Relaxed structures: Fm-3m Xe(110) on I4/mmm Ba2ZnN2(110)

3 cells of Xe(110) on 2 of Ba2ZnN2(110), with [001] along [1-10]; the film is strained by −0.5% and −4.2% in the plane and +3.5% along its normal. The learned potential PET-MAD placed the film on the substrate, for up to three pairs of terminations. DFT then relaxed up to 6 Å on each side of the interface, with the rest of the substrate held and the rest of the film rigid, and the same atoms of each slab alone.

The interface (Ba32N32Xe27Zn16), relaxed in r2SCAN+rVV10:
107
Lattice="5.863 0 0 0 12.9142 0 0 0 56" pbc="T T F"
Ba 0 2.092 6.873
Ba 2.933 4.366 6.873
Zn 5.853 6.453 6.9
Ba 2.932 8.55 6.873
Ba 0.001 10.823 6.873
Zn 2.921 12.91 6.9
N 2.927 1.811 7.013
N 5.839 4.637 7.016
N 5.858 8.268 7.013
N 2.908 11.095 7.016
Zn 5.858 0 9.696
N 5.857 1.819 9.69
N 2.921 4.638 9.69
Zn 2.926 6.457 9.696
N 2.925 8.277 9.69
N 5.852 11.095 9.69
Ba 2.93 2.002 9.785
Ba 5.86 4.459 9.787
Ba 5.862 8.46 9.785
Ba 2.929 10.916 9.787
Zn 2.931 0 12.703
N 2.931 1.824 12.703
Ba 0 2.006 12.703
Ba 2.931 4.451 12.703
N 0 4.633 12.703
Zn 0 6.457 12.703
N 0 8.281 12.703
Ba 2.931 8.463 12.703
Ba 0 10.908 12.703
N 2.931 11.09 12.703
Zn 0 0 15.635
N 0 1.824 15.635
Ba 2.931 2.006 15.635
Ba 0 4.451 15.635
N 2.931 4.633 15.635
Zn 2.931 6.457 15.635
N 2.931 8.281 15.635
Ba 0 8.463 15.635
Ba 2.931 10.908 15.635
N 0 11.09 15.635
Zn 2.931 0 18.566
N 2.931 1.824 18.566
Ba 0 2.006 18.566
Ba 2.931 4.451 18.566
N 0 4.633 18.566
Zn 0 6.457 18.566
N 0 8.281 18.566
Ba 2.931 8.463 18.566
Ba 0 10.908 18.566
N 2.931 11.09 18.566
Zn 0 0 21.498
N 0 1.824 21.498
Ba 2.931 2.006 21.498
Ba 0 4.451 21.498
N 2.931 4.633 21.498
Zn 2.931 6.457 21.498
N 2.931 8.281 21.498
Ba 0 8.463 21.498
Ba 2.931 10.908 21.498
N 0 11.09 21.498
Ba 0.007 1.992 24.432
Ba 2.936 4.463 24.428
Ba 2.936 8.451 24.428
Ba 0.007 10.922 24.433
Zn 2.94 0 24.509
N 2.942 1.819 24.522
N 5.862 4.636 24.508
Zn 0.001 6.456 24.494
N 5.862 8.276 24.506
N 2.94 11.094 24.523
N 0.03 1.824 27.21
N 2.904 4.632 27.196
N 2.907 8.279 27.196
N 0.022 11.085 27.211
Ba 0.013 4.38 27.335
Zn 2.916 6.455 27.305
Ba 0.013 8.53 27.335
Zn 0.03 12.912 27.303
Ba 2.942 2.078 27.355
Ba 2.942 10.834 27.357
Xe 4.067 0.017 30.749
Xe 4.229 4.319 30.939
Xe 4.231 8.646 30.941
Xe 1.256 2.158 33.102
Xe 1.296 6.487 33.135
Xe 1.256 10.807 33.101
Xe 4.204 0.025 35.36
Xe 4.217 4.327 35.37
Xe 4.217 8.642 35.38
Xe 1.284 2.18 37.601
Xe 1.284 6.484 37.601
Xe 1.284 10.789 37.601
Xe 4.216 0.027 39.84
Xe 4.216 4.332 39.84
Xe 4.216 8.637 39.84
Xe 1.284 2.18 42.078
Xe 1.284 6.484 42.078
Xe 1.284 10.789 42.078
Xe 4.219 0.049 44.373
Xe 4.219 4.354 44.373
Xe 4.219 8.659 44.373
Xe 1.278 2.201 46.662
Xe 1.278 6.505 46.662
Xe 1.278 10.81 46.662
Xe 4.178 0.005 49.053
Xe 4.178 4.31 49.053
Xe 4.178 8.614 49.053

The strained slab of Fm-3m Xe(110) alone (Xe27), relaxed in r2SCAN+rVV10:
27
Lattice="5.863 0 0 0 12.9142 0 0 0 32" pbc="T T F"
Xe 4.22 0.019 6.793
Xe 4.203 4.331 6.801
Xe 4.219 8.628 6.796
Xe 1.284 2.172 9.163
Xe 1.28 6.479 9.177
Xe 1.292 10.786 9.169
Xe 4.225 0.03 11.443
Xe 4.224 8.64 11.446
Xe 4.22 4.333 11.45
Xe 1.298 2.182 13.754
Xe 1.298 6.487 13.754
Xe 1.298 10.791 13.754
Xe 4.229 0.029 15.993
Xe 4.229 4.334 15.993
Xe 4.229 8.639 15.993
Xe 1.298 2.182 18.232
Xe 1.298 6.487 18.232
Xe 1.298 10.791 18.232
Xe 4.232 0.052 20.526
Xe 4.232 4.356 20.526
Xe 4.232 8.661 20.526
Xe 1.291 2.203 22.815
Xe 1.291 6.508 22.815
Xe 1.291 10.812 22.815
Xe 4.191 0.007 25.207
Xe 4.191 4.312 25.207
Xe 4.191 8.617 25.207
